Computed properties of Pt4GaGe (P4/mmm)

This crystal was modelled from Pt4GaSi (P4/mmm; itself a constructed crystal) by replacing Si by Ge.

r2SCAN: meta-GGA DFT, gave the structure
PBEsol: plane-wave DFT, relaxed for itself

Computing times, on virtual CPUs of a shared AMD EPYC server
Method | k-points | One run
r2SCAN | 9×9×6 | 45 s on 1 CPU
PBEsol | 9×9×6 | 22 s on 1 CPU
HSE12s+SOC | 7×7×5 | 77 s on 12 CPUs
One run is the wall time to compute the 6-atom cell from scratch, at fixed geometry with those k-points, plus any analysis of its bands, orbitals and charges, which differs between methods.

The plasma energy is the unscreened one, from the bands' slopes on the Fermi surface, which was sampled on a fine grid of its own, and not on the k-mesh. It is not the plasmon's energy, which is shifted by transitions between bands. Among metals that have been measured, Drude fits to optical data mostly come within 10% of such values for simple and noble metals. They are up to about 40% lower for transition metals and their compounds, and lower still for strongly correlated ones. The mean over directions is a root mean square. Spin-orbit coupling can matter with Pt: in tests on metals with 5d elements, it lowered the plasma energy by 5% typically and 17% at most. The resistivity is only the part that phonons cause in a perfect, ordered crystal, by the Boltzmann equation with harmonic phonons and no thermal expansion. In tests, half of 74 compounds measured 1.1 to 2 times r2SCAN's value, or 1.2 to 2.1 times PBEsol's, in part from their defects. A quarter measured more, carbides often several times as much, and a few about a third less than was computed. Spin-orbit coupling is left out, and can matter with Pt: in tests with Ta, W, Re, Ir and Pt, leaving it out put the resistivity 4 to 36% low. The mean over directions is the inverse of the mean conductivity, and is near a polycrystal's value.

Tetragonal, P4/mmm (No. 123), with a = 4.114 Å, c = 5.808 Å
Ge 1d (1/2, 1/2, 1/2)
Ga 1a (0, 0, 0)
Pt 4i (0, 1/2, 0.251)

Property | Method and value
Formation energy (eV/atom) | r2SCAN gives −0.519, PBEsol gives −0.463
Volume per atom (Å³) | r2SCAN gives 16.39, PBEsol gives 16.19
Resistivity from phonons at 300 K (mean over directions), in μΩ cm | r2SCAN gives 3.50, PBEsol gives 3.46
Drude plasma energy (mean over directions), in eV | r2SCAN gives 5.95, PBEsol gives 5.85

It has no band gap in r2SCAN. It has none in HSE12s+SOC either.

At 0 K, r2SCAN finds no imaginary vibration in a supercell of 108 atoms.